Relaxed structures from a DFT study of interstitial H in amorphous InGaZnO4 of low density (5.53 g/cm³)

They can include metastable forms and reference structures, such as a clean host or a free molecule. Learned potentials proposed many of the starting structures, and made any amorphous part.

A periodic cell (24 Ga, 1 H, 24 In, 96 O and 24 Zn atoms, charge -1), relaxed in r2SCAN:
169
Lattice="13.2654 0 0 0 13.2654 0 0 0 13.2654" pbc="T T T"
In 7.613 1.755 0.082
O 11.329 2.973 0.224
Ga 2.84 1.706 0.309
O 2.721 5.611 0.348
Zn 10.385 9.516 0.633
Zn 13.111 2.197 0.74
O 6.73 8.704 0.836
O 5.534 4.216 0.903
O 8.735 10.758 0.996
O 6.288 0.431 1.069
O 3.651 8.536 1.08
O 4.175 11.975 1.236
O 1.929 0.41 1.328
O 8.002 5.723 1.26
Zn 9.992 5.95 1.279
Ga 2.32 11.845 1.338
In 10.065 12.414 1.282
In 5.068 9.989 1.4
O 3.238 2.787 1.724
Zn 3.73 4.641 1.656
O 12.157 12.528 1.72
Ga 7.588 7.431 1.794
O 9.446 7.82 1.769
O 8.163 2.781 1.854
Zn 10.208 3.039 1.879
Ga 7.087 4.277 1.863
O 11.282 9.812 2.311
Ga 5.416 13.011 2.522
O 10.236 1.237 2.575
O 10.78 4.752 2.575
O 0.162 2.163 2.671
Zn 3.361 7.695 2.745
O 1.444 11.004 2.692
Zn 8.06 10.726 2.826
Zn 12.735 10.897 2.959
O 6.163 11.207 2.953
In 2.306 1.579 3.108
O 4.042 5.913 3.061
Ga 10.254 8.63 3.234
In 12.093 0.694 3.344
O 9.205 12.236 3.313
O 6.646 7.355 3.384
O 3.922 9.909 3.477
O 3.935 0.31 3.593
O 6.716 4.527 3.7
In 8.482 0.932 3.8
O 6.462 0.542 4.002
Ga 5.557 6.005 4.039
O 8.812 9.414 4.036
O 11.33 7.402 4.09
Ga 2.049 9.932 4.14
Ga 11.093 5.559 4.161
O 2.227 8.033 4.226
Zn 0.034 3.192 4.527
Ga 5.242 10.612 4.527
O 12.21 12.279 4.512
O 0.101 9.772 4.573
O 1.904 2.76 4.704
Zn 7.48 8.318 4.845
O 9.046 2.692 4.893
Ga 8.117 4.275 4.895
Zn 10.25 11.768 4.921
O 9.412 5.627 4.965
O 11.963 1.898 5.138
O 12.529 4.886 5.134
Ga 4.966 0.425 5.154
O 5.981 9.349 5.59
O 4.91 6.319 5.733
In 12.189 8.478 5.675
O 2.123 11.019 5.701
O 9.433 0.158 5.833
O 4.932 11.948 5.79
In 2.936 7.086 5.901
O 10.936 10.316 5.941
Ga 10.378 1.813 5.966
In 0.018 11.354 6.054
O 4.503 1.817 6.22
In 2.987 3.34 6.356
O 2.061 5.22 6.386
O 7.334 4.503 6.502
O 7.809 7.471 6.549
Ga 0.238 5.514 6.598
O 0.404 7.324 6.582
Ga 9.321 6.484 6.658
O 10.71 7.667 7.076
Zn 5.925 5.54 7.22
In 3.613 10.794 7.167
O 2.974 8.632 7.351
O 7.181 1.807 7.485
O 1.478 2.47 7.519
Zn 8.51 0.37 7.574
In 6.512 8.89 7.557
O 12.963 9.909 7.632
Ga 5.482 2.384 7.745
O 4.578 4.046 7.742
O 9.835 5.078 7.709
In 10.135 9.574 7.685
O 10.024 2.052 7.765
Zn 1.061 8.633 7.897
O 8.186 10.041 7.949
O 12.975 12.537 7.865
In 8.445 3.485 7.975
O 2.745 12.372 8.236
In 1.205 0.6 8.344
O 12.953 4.873 8.263
O 5.112 10.134 8.511
O 6.073 7.038 8.626
H 5.096 6.945 8.727
Ga 0.706 3.478 8.915
Ga 12.611 11.095 9.039
O 4.827 1.558 9.225
O 7.91 12.867 9.228
In 11.053 5.477 9.303
O 10.837 10.638 9.327
O 7.201 4.067 9.431
In 3.124 7.406 9.429
O 13.034 1.983 9.547
Zn 11.049 2.105 9.467
Zn 3.832 4.746 9.481
Zn 7.879 10.881 9.583
Zn 6.23 0.428 9.766
O 1.283 8.507 9.785
O 2.197 3.639 9.965
Ga 3.164 12.421 10.031
O 2.117 0.65 10.314
O 11.585 7.266 10.302
O 10.718 3.776 10.434
O 9.126 6.162 10.456
O 4.945 12.341 10.544
O 10.238 0.8 10.623
Zn 3.674 2.156 10.634
O 6.962 9.273 10.646
Zn 6.237 7.468 10.728
In 4.975 10.153 10.681
O 2.912 10.702 10.659
O 0.001 11.132 10.75
Ga 7.93 4.837 10.883
O 2.27 6.367 11.067
In 0.247 7.104 11.094
O 4.342 8.164 11.101
Ga 8.714 13.198 11.107
Zn 10.472 10.521 11.185
Zn 0.631 1.486 11.253
O 4.263 4.002 11.339
O 8.653 11.356 11.306
Ga 1.378 10.039 11.404
O 13.243 5.047 11.513
O 7.023 0.606 11.625
Ga 10.167 7.178 11.574
O 6.545 5.897 11.655
In 1.982 4.51 11.986
O 9.683 8.85 12.149
O 7.45 3.542 12.24
Zn 11.552 4.404 12.164
O 4.023 1.177 12.339
Zn 10.84 1.482 12.321
Ga 5.734 4.387 12.357
O 1.087 8.53 12.44
O 12.689 0.792 12.556
In 7.701 9.895 12.605
O 1.412 2.606 12.741
In 2.995 7.496 12.73
O 5.722 10.758 12.693
In 5.326 12.829 12.652
O 10.819 6.082 12.868
O 11.105 11.141 12.874
O 1.527 11.29 13.012
In 12.909 12.061 12.969
O 9.295 0.484 13.098

A periodic cell (24 Ga, 1 H, 24 In, 96 O and 24 Zn atoms, charge -1), relaxed in HSE06:
169
Lattice="13.2654 0 0 0 13.2654 0 0 0 13.2654" pbc="T T T"
In 7.605 1.755 0.081
O 11.339 2.969 0.238
Ga 2.838 1.703 0.308
O 2.72 5.618 0.346
Zn 10.389 9.524 0.626
Zn 13.117 2.201 0.74
O 5.533 4.232 0.897
O 6.739 8.738 0.853
O 8.742 10.768 0.989
O 6.266 0.445 1.059
O 3.662 8.529 1.07
O 7.988 5.75 1.246
O 4.166 11.963 1.236
O 1.942 0.412 1.34
Zn 9.983 5.963 1.288
Ga 2.315 11.848 1.348
In 10.049 12.42 1.288
In 5.059 9.992 1.394
O 3.23 2.788 1.716
Zn 3.729 4.645 1.651
O 12.125 12.537 1.724
O 8.165 2.813 1.807
Ga 7.089 4.297 1.844
Ga 7.587 7.45 1.796
O 9.442 7.829 1.774
Zn 10.2 3.039 1.883
O 11.301 9.793 2.302
Ga 5.421 13.012 2.518
O 10.217 1.246 2.615
O 10.764 4.761 2.586
O 0.161 2.132 2.679
Zn 3.348 7.682 2.731
O 1.445 10.995 2.693
Zn 8.06 10.728 2.82
O 6.157 11.213 2.946
Zn 12.737 10.889 2.968
In 2.316 1.589 3.104
O 4.052 5.913 3.056
Ga 10.262 8.632 3.228
O 9.212 12.232 3.319
In 12.076 0.691 3.353
O 6.655 7.356 3.386
O 3.926 9.91 3.474
O 3.948 0.329 3.58
O 6.736 4.542 3.689
In 8.49 0.904 3.851
O 6.471 0.535 4.004
Ga 5.565 6.008 4.029
O 8.819 9.414 4.021
O 11.324 7.409 4.105
Ga 2.053 9.928 4.142
Ga 11.104 5.566 4.164
O 2.239 8.034 4.226
Zn 0.034 3.178 4.518
Ga 5.239 10.616 4.518
O 12.225 12.28 4.517
O 0.104 9.769 4.587
O 1.909 2.75 4.7
Zn 7.487 8.329 4.843
O 9.029 2.686 4.908
Ga 8.124 4.281 4.892
Zn 10.266 11.77 4.931
O 9.436 5.611 4.991
Ga 4.966 0.424 5.145
O 11.954 1.894 5.141
O 12.541 4.88 5.122
O 5.999 9.375 5.588
O 4.906 6.32 5.716
In 12.184 8.485 5.684
O 2.13 11.021 5.694
O 9.436 0.165 5.841
O 4.918 11.949 5.777
In 2.942 7.081 5.892
Ga 10.374 1.824 5.971
O 10.931 10.311 5.952
In 0.038 11.351 6.05
O 4.5 1.812 6.212
In 2.982 3.331 6.349
O 2.067 5.218 6.369
O 7.343 4.528 6.496
O 7.825 7.493 6.548
Ga 0.244 5.507 6.588
O 0.383 7.312 6.571
Ga 9.325 6.493 6.666
O 10.701 7.687 7.076
Zn 5.904 5.533 7.207
In 3.612 10.787 7.161
O 2.979 8.633 7.315
O 7.176 1.828 7.472
O 1.502 2.442 7.519
In 6.511 8.901 7.546
Zn 8.5 0.397 7.586
O 12.991 9.913 7.615
Ga 5.471 2.373 7.739
O 4.568 4.03 7.729
O 9.824 5.1 7.738
In 10.121 9.578 7.681
O 10.013 2.073 7.763
Zn 1.07 8.614 7.875
O 13 12.522 7.858
In 8.437 3.504 7.96
O 8.183 10.028 7.969
O 12.958 4.848 8.245
O 2.751 12.352 8.239
In 1.217 0.582 8.341
O 5.104 10.128 8.508
O 6.067 7.055 8.604
H 5.098 6.969 8.699
Ga 0.709 3.455 8.895
Ga 12.624 11.077 9.026
O 4.832 1.556 9.225
O 7.904 12.871 9.233
In 11.059 5.461 9.314
O 10.856 10.612 9.316
O 7.219 4.049 9.433
In 3.115 7.391 9.438
O 13.044 1.961 9.526
Zn 11.054 2.099 9.468
Zn 3.812 4.744 9.473
Zn 7.86 10.886 9.589
Zn 6.225 0.426 9.786
O 1.286 8.461 9.757
O 2.177 3.64 9.967
Ga 3.167 12.411 10.03
O 2.118 0.635 10.301
O 11.593 7.232 10.314
O 10.795 3.771 10.446
O 9.137 6.129 10.49
O 4.942 12.329 10.549
O 10.218 0.819 10.635
Zn 3.671 2.15 10.633
Zn 6.211 7.471 10.717
O 6.944 9.283 10.667
In 4.965 10.148 10.684
O 2.91 10.709 10.693
O 0.003 11.119 10.739
Ga 7.907 4.836 10.887
O 2.28 6.367 11.082
In 0.261 7.107 11.088
O 4.329 8.172 11.101
Ga 8.711 13.195 11.108
Zn 0.636 1.486 11.243
Zn 10.473 10.509 11.178
O 4.247 3.989 11.341
O 8.66 11.355 11.302
Ga 1.373 10.071 11.443
O 7.026 0.593 11.639
O -0.001 5.084 11.578
O 6.518 5.89 11.635
Ga 10.173 7.168 11.582
In 1.982 4.516 11.993
O 9.682 8.843 12.143
O 7.419 3.532 12.23
Zn 11.57 4.422 12.192
O 4.007 1.152 12.338
Zn 10.84 1.481 12.333
Ga 5.716 4.385 12.351
O 1.098 8.533 12.421
O 12.694 0.791 12.549
In 7.699 9.909 12.607
O 1.419 2.605 12.735
In 2.99 7.496 12.73
O 5.722 10.768 12.695
In 5.322 12.825 12.654
O 10.819 6.091 12.886
O 11.106 11.145 12.866
O 1.487 11.299 13.037
In 12.885 12.076 12.989
O 9.291 0.492 13.116

A periodic cell (24 Ga, 1 H, 24 In, 96 O and 24 Zn atoms, charge -1), relaxed in r2SCAN:
169
Lattice="13.2654 0 0 0 13.2654 0 0 0 13.2654" pbc="T T T"
In 7.583 1.803 0.101
O 2.786 5.665 0.062
Ga 2.786 1.801 0.237
O 11.332 3.117 0.2
O 6.769 8.712 0.701
Zn 10.397 9.565 0.667
Zn 13.117 2.323 0.767
O 5.572 4.36 0.93
O 6.217 0.473 0.99
O 3.659 8.502 0.955
O 8.734 10.796 0.968
O 8.036 5.803 1.168
In 5.069 9.959 1.2
O 4.176 11.946 1.172
O 1.95 0.462 1.311
Zn 10.02 6.027 1.269
In 10.083 12.435 1.284
Ga 2.324 11.887 1.385
Zn 3.679 4.725 1.496
O 3.229 2.855 1.665
Ga 7.62 7.503 1.743
O 8.186 2.833 1.843
Ga 7.157 4.359 1.829
O 9.484 7.877 1.806
O 12.168 12.547 1.765
Zn 10.226 3.09 1.883
O 11.313 9.849 2.353
Ga 5.424 12.931 2.425
O 10.269 1.293 2.592
O 10.752 4.817 2.571
O 0.149 2.197 2.679
Zn 3.362 7.793 2.706
Zn 8.092 10.743 2.807
O 1.512 11.128 2.824
O 6.172 11.1 2.806
O 3.983 5.965 2.932
Zn 12.792 10.923 2.999
In 2.369 1.588 3.067
O 6.643 7.358 3.306
Ga 10.293 8.679 3.3
O 3.911 9.788 3.316
O 9.267 12.233 3.326
In 12.121 0.691 3.378
O 4.004 0.28 3.551
O 6.736 4.577 3.649
In 8.536 0.936 3.796
O 6.531 0.504 3.885
Ga 5.497 6.008 3.913
O 8.779 9.406 4.029
Ga 11.091 5.591 4.165
O 11.33 7.433 4.189
Ga 2.108 9.935 4.197
O 2.291 8.03 4.302
Ga 5.31 10.292 4.341
Zn 0.06 3.139 4.551
O 0.184 9.792 4.591
O 12.261 12.288 4.593
O 1.887 2.563 4.756
Zn 7.535 8.212 4.818
Ga 8.06 4.31 4.902
Ga 5.123 0.175 5.048
O 8.972 2.712 4.951
O 9.425 5.597 5.025
Zn 10.313 11.762 4.958
O 12.508 4.838 5.091
O 11.922 1.9 5.168
O 5.922 9.057 5.51
O 5.26 11.663 5.514
O 4.877 6.199 5.623
O 9.414 0.169 5.84
In 12.306 8.489 5.765
O 2.291 10.99 5.783
In 2.9 6.898 5.898
O 10.894 10.213 5.906
Ga 10.342 1.835 5.992
In 0.159 11.35 6.102
O 2.009 5.023 6.327
In 2.989 3.174 6.406
O 7.172 4.576 6.474
Ga 0.233 5.444 6.536
O 0.475 7.231 6.607
O 7.808 7.435 6.576
O 4.437 0.488 6.698
Ga 9.357 6.484 6.688
Zn 6.196 6.132 7.035
In 3.869 11.548 7.093
O 10.751 7.596 7.176
O 6.971 1.785 7.259
Ga 5.133 2.085 7.386
Zn 8.332 0.361 7.469
O 1.297 2.347 7.497
In 6.429 9.063 7.525
O 13.114 9.742 7.456
O 3.03 7.908 7.716
In 10.134 9.552 7.69
O 9.908 2.137 7.766
In 8.223 3.432 7.828
O 9.618 5.108 7.867
O 8.189 10.137 7.859
Zn 1.268 8.527 8.027
O 12.936 12.291 7.967
O 12.863 4.798 8.179
In 0.959 0.527 8.422
O 5.073 10.39 8.404
O 2.518 12.322 8.411
O 5.941 7.289 8.587
O 4.171 5.02 8.665
Ga 0.644 3.431 8.871
H 3.355 4.545 8.951
Ga 12.839 10.666 9.146
In 11.134 5.525 9.168
O 7.813 12.969 9.192
O 4.986 2.067 9.256
In 3.933 7.016 9.385
O 11.002 10.37 9.372
Zn 10.86 2.26 9.48
Zn 7.872 10.96 9.521
O 12.808 2.113 9.624
O 7.386 3.878 9.61
Zn 6.15 0.613 9.74
Zn 5.464 4.128 9.839
O 0.659 9.074 9.812
O 2.151 3.566 9.873
Ga 3.009 12.45 10.186
O 1.952 0.712 10.326
O 11.449 7.231 10.264
O 4.873 12.484 10.416
O 10.324 4.054 10.539
Zn 6.836 7.338 10.477
O 7.028 9.33 10.538
Zn 3.504 2.133 10.565
O 2.274 6.518 10.634
In 4.98 10.185 10.562
O 10.079 1.049 10.689
O 8.634 6.397 10.804
Ga 8.477 4.532 10.933
In 0.249 7.243 10.904
O 2.935 10.779 10.921
O 0.017 11.366 10.872
O 4.381 8.256 11.018
Ga 8.641 0.023 11.081
O 5.859 5.811 11.124
Zn 10.534 10.597 11.186
O 8.709 11.449 11.219
Zn 0.524 1.64 11.286
O 13.237 5.146 11.275
O 4.296 3.71 11.546
Ga 1.31 10.126 11.512
O 6.973 0.728 11.6
Ga 10.088 7.239 11.576
In 2.083 4.616 11.689
O 3.792 1.01 12.246
Zn 11.673 4.562 12.208
O 9.708 8.931 12.161
O 7.538 3.71 12.347
Zn 10.788 1.552 12.407
Ga 5.747 4.523 12.401
O 1.117 8.482 12.375
In 3.056 7.562 12.505
In 7.742 9.959 12.519
O 12.633 0.904 12.625
O 5.763 10.823 12.552
In 5.269 12.866 12.568
O 1.367 2.768 12.712
O 10.83 6.176 12.85
O 11.095 11.213 12.902
In 12.899 12.166 12.97
O 9.255 0.523 13.136
O 1.423 11.226 13.183

A periodic cell (24 Ga, 1 H, 24 In, 96 O and 24 Zn atoms, charge -1), relaxed in HSE06:
169
Lattice="13.2654 0 0 0 13.2654 0 0 0 13.2654" pbc="T T T"
O 2.783 5.67 0.049
In 7.589 1.792 0.104
Ga 2.79 1.795 0.24
O 11.345 3.106 0.205
O 6.772 8.731 0.711
Zn 10.396 9.562 0.659
Zn 13.126 2.314 0.765
O 5.576 4.37 0.929
O 3.669 8.497 0.943
O 6.208 0.475 0.982
O 8.738 10.796 0.962
O 8.026 5.814 1.169
In 5.063 9.957 1.193
O 4.173 11.934 1.179
O 1.973 0.462 1.33
Zn 10.011 6.035 1.275
In 10.081 12.423 1.283
Ga 2.321 11.885 1.384
Zn 3.68 4.733 1.488
O 3.222 2.86 1.659
Ga 7.616 7.509 1.742
O 8.189 2.849 1.812
Ga 7.158 4.364 1.824
O 9.477 7.881 1.804
O 12.149 12.549 1.764
Zn 10.227 3.09 1.888
O 11.327 9.828 2.341
Ga 5.43 12.926 2.418
O 10.264 1.304 2.628
O 10.749 4.827 2.577
O 0.151 2.168 2.684
Zn 3.354 7.791 2.7
Zn 8.094 10.745 2.804
O 1.514 11.103 2.813
O 6.167 11.095 2.801
O 3.992 5.968 2.929
Zn 12.793 10.914 3.001
In 2.386 1.602 3.067
O 6.65 7.356 3.308
Ga 10.299 8.674 3.288
O 3.91 9.771 3.318
O 9.277 12.232 3.322
In 12.113 0.685 3.38
O 4.029 0.309 3.539
O 6.751 4.585 3.647
In 8.55 0.917 3.822
O 6.553 0.487 3.88
Ga 5.504 6.008 3.905
O 8.789 9.401 4.017
Ga 11.101 5.594 4.167
O 11.327 7.436 4.193
Ga 2.105 9.928 4.201
O 2.293 8.026 4.311
Ga 5.304 10.29 4.331
Zn 0.058 3.125 4.543
O 0.182 9.79 4.603
O 12.278 12.29 4.594
O 1.898 2.565 4.75
Zn 7.539 8.223 4.818
Ga 8.07 4.311 4.902
Ga 5.137 0.178 5.034
O 8.966 2.708 4.953
O 9.444 5.584 5.041
Zn 10.328 11.771 4.963
O 12.514 4.834 5.088
O 11.918 1.892 5.171
O 5.941 9.085 5.513
O 5.228 11.665 5.491
O 4.875 6.208 5.61
O 9.416 0.178 5.844
In 12.29 8.5 5.769
O 2.289 10.992 5.78
In 2.904 6.888 5.89
O 10.888 10.222 5.917
Ga 10.339 1.846 5.99
In 0.168 11.346 6.101
O 2.003 5.028 6.318
In 2.982 3.178 6.402
O 7.191 4.589 6.473
Ga 0.227 5.441 6.537
O 0.43 7.226 6.613
O 7.805 7.431 6.571
O 4.48 0.493 6.686
Ga 9.357 6.491 6.691
Zn 6.201 6.148 7.017
In 3.873 11.553 7.08
O 10.726 7.63 7.16
O 6.976 1.819 7.267
Ga 5.134 2.09 7.392
Zn 8.322 0.395 7.474
O 1.306 2.34 7.505
In 6.418 9.069 7.524
O 13.115 9.751 7.451
O 3.007 7.88 7.706
In 10.123 9.566 7.686
O 9.902 2.156 7.761
In 8.227 3.456 7.832
O 9.626 5.128 7.879
O 8.179 10.112 7.879
Zn 1.242 8.502 8.021
O 12.976 12.289 7.964
O 12.863 4.79 8.184
In 0.982 0.524 8.418
O 5.062 10.391 8.399
O 2.56 12.359 8.396
O 5.925 7.304 8.579
O 4.157 5.026 8.688
Ga 0.644 3.42 8.87
H 3.349 4.552 8.981
Ga 12.834 10.657 9.141
In 11.137 5.503 9.181
O 7.812 12.973 9.194
O 4.985 2.062 9.256
In 3.914 7.023 9.375
O 10.998 10.372 9.359
Zn 10.858 2.24 9.482
Zn 7.852 10.961 9.525
O 12.809 2.11 9.623
O 7.389 3.891 9.604
Zn 6.145 0.613 9.759
Zn 5.463 4.139 9.849
O 0.643 9.056 9.807
O 2.135 3.567 9.889
Ga 3.022 12.451 10.175
O 1.956 0.702 10.319
O 11.456 7.2 10.271
O 4.877 12.473 10.431
O 10.319 4.055 10.542
Zn 6.833 7.335 10.466
Zn 3.506 2.142 10.573
O 2.269 6.518 10.634
O 7.005 9.34 10.555
In 4.966 10.178 10.564
O 10.073 1.043 10.701
O 8.634 6.396 10.805
Ga 8.469 4.535 10.934
In 0.253 7.242 10.912
O 2.924 10.781 10.897
O 0.004 11.344 10.87
O 4.353 8.257 11.003
Ga 8.636 0.017 11.066
O 5.875 5.807 11.137
Zn 10.524 10.59 11.181
O 8.704 11.449 11.219
Zn 0.531 1.628 11.283
O 13.245 5.166 11.318
O 4.304 3.711 11.549
Ga 1.307 10.128 11.502
O 6.982 0.716 11.612
Ga 10.086 7.236 11.571
In 2.071 4.622 11.693
O 9.699 8.927 12.15
Zn 11.669 4.573 12.23
O 3.796 1.004 12.253
O 7.533 3.692 12.336
Zn 10.797 1.53 12.422
Ga 5.753 4.517 12.404
O 1.126 8.487 12.364
In 3.052 7.562 12.501
In 7.735 9.967 12.521
O 12.644 0.883 12.623
O 5.755 10.825 12.555
In 5.268 12.863 12.572
O 1.376 2.757 12.71
O 10.815 6.182 12.854
O 11.095 11.21 12.898
In 12.889 12.153 12.971
O 9.262 0.524 13.163
O 1.417 11.241 13.176

A periodic cell (24 Ga, 24 In, 96 O and 24 Zn atoms), relaxed in r2SCAN:
168
Lattice="13.2654 0 0 0 13.2654 0 0 0 13.2654" pbc="T T T"
In 7.595 1.786 0.118
Ga 2.763 1.77 0.228
O 11.333 3.104 0.204
Zn 13.125 2.312 0.746
Zn 10.358 9.555 0.722
O 5.55 4.24 0.868
O 6.7 8.741 0.852
O 3.6 8.575 1.029
O 8.692 10.8 1.046
O 6.226 0.496 1.063
O 7.946 5.809 1.226
O 1.896 0.477 1.325
Zn 9.94 6.022 1.286
O 4.151 11.991 1.264
In 10.059 12.427 1.337
In 5.032 10.006 1.392
Ga 2.296 11.915 1.437
Zn 3.683 4.693 1.451
O 3.213 2.85 1.634
Ga 7.097 4.327 1.835
Ga 7.554 7.499 1.849
O 9.415 7.869 1.836
O 12.156 12.557 1.793
O 8.165 2.824 1.866
Zn 10.219 3.077 1.887
O 11.198 9.899 2.428
Ga 5.381 13.034 2.511
O 10.246 1.286 2.603
O 10.702 4.808 2.577
O 0.129 2.221 2.679
Zn 3.324 7.75 2.7
O 3.973 5.937 2.875
Zn 8.017 10.776 2.87
O 1.459 11.129 2.853
Zn 12.726 10.936 3.018
O 6.113 11.237 2.981
In 2.305 1.68 3.066
Ga 10.175 8.695 3.333
In 12.104 0.71 3.389
O 6.545 7.372 3.395
O 9.181 12.279 3.359
O 3.893 9.881 3.494
O 3.905 0.37 3.569
O 6.673 4.55 3.658
In 8.469 0.982 3.795
Ga 5.442 5.978 3.926
O 6.446 0.593 3.98
O 11.26 7.426 4.126
O 8.654 9.395 4.061
Ga 11.023 5.59 4.168
O 2.188 7.997 4.206
Ga 2.03 9.901 4.186
Zn 0.019 3.202 4.502
Ga 5.198 10.621 4.537
O 0.093 9.763 4.576
O 12.221 12.309 4.614
O 1.894 2.791 4.711
O 8.988 2.723 4.929
Ga 8.037 4.299 4.886
Zn 7.318 8.328 4.891
O 9.364 5.615 5.026
Zn 10.247 11.814 4.958
Ga 4.95 0.49 5.104
O 12.466 4.875 5.101
O 11.94 1.93 5.162
O 4.744 6.217 5.603
In 12.188 8.447 5.699
O 5.871 9.396 5.697
O 4.909 12.019 5.761
O 9.433 0.193 5.882
In 2.787 6.956 5.85
O 10.82 10.26 5.876
O 2.138 10.742 5.897
Ga 10.352 1.855 5.977
In 13.25 11.264 6.124
O 4.46 1.858 6.196
In 2.905 3.256 6.461
O 7.205 4.512 6.478
O 1.994 5.101 6.492
O 0.414 7.229 6.545
Ga 0.173 5.436 6.566
O 7.62 7.372 6.568
Ga 9.224 6.52 6.677
Zn 5.852 5.72 7.116
O 10.654 7.617 7.088
In 3.706 10.962 7.21
O 7.156 1.776 7.432
O 1.35 2.305 7.506
O 12.827 9.668 7.484
Zn 8.475 0.341 7.577
O 2.913 8.118 7.601
In 6.456 8.838 7.649
Ga 5.458 2.351 7.692
In 10.196 9.574 7.711
O 9.996 2.176 7.766
In 8.336 3.491 7.885
O 4.712 4.073 7.873
O 9.611 5.187 7.88
Zn 1.059 8.508 7.955
O 8.196 9.924 8.009
O 13.089 12.186 8.038
O 12.842 4.759 8.199
O 2.821 12.454 8.298
In 1.082 0.464 8.421
O 5.699 7.042 8.616
O 4.957 10.011 8.562
Ga 0.626 3.377 8.872
O 4.843 1.544 9.198
In 11.121 5.506 9.203
Ga 12.792 10.628 9.225
O 7.907 12.849 9.239
In 3.758 7.422 9.36
O 10.943 10.424 9.436
Zn 10.897 2.193 9.498
O 12.825 2.026 9.594
O 7.3 3.952 9.58
Zn 7.966 10.848 9.612
Zn 5.335 4.455 9.731
Zn 6.217 0.404 9.767
O 0.638 9.055 9.771
O 2.071 3.406 9.947
Ga 3.126 12.428 10.126
O 1.96 0.58 10.348
O 11.421 7.231 10.279
Zn 3.552 2.09 10.524
O 10.297 4.023 10.52
O 2.275 6.507 10.498
O 4.946 12.329 10.536
Zn 6.793 7.303 10.584
O 10.079 1.008 10.706
O 6.997 9.251 10.653
O 8.601 6.379 10.829
In 5.005 10.172 10.751
O 2.889 10.732 10.792
Ga 8.453 4.508 10.908
In 0.243 7.248 10.883
O 13.21 11.279 10.962
O 4.35 8.263 11.149
O 5.806 5.804 11.162
Ga 8.667 13.233 11.163
Zn 0.575 1.62 11.265
O 13.233 5.175 11.291
Zn 10.52 10.57 11.271
O 8.678 11.393 11.329
O 4.334 3.718 11.35
O 6.986 0.674 11.642
In 2.086 4.605 11.617
Ga 10.056 7.224 11.601
Ga 1.325 10.154 11.568
Zn 11.679 4.567 12.244
O 9.681 8.904 12.223
O 3.834 1.029 12.26
O 7.552 3.67 12.327
Ga 5.758 4.411 12.342
O 1.139 8.469 12.349
Zn 10.806 1.536 12.41
O 12.653 0.892 12.609
In 3.044 7.557 12.597
In 7.709 9.923 12.639
O 1.369 2.766 12.707
O 5.748 10.812 12.714
In 5.279 12.866 12.66
O 10.775 6.143 12.872
O 11.078 11.199 12.979
In 12.886 12.162 13.007
O 9.269 0.507 13.155
O 1.442 11.239 13.205
O 2.798 5.63 13.263
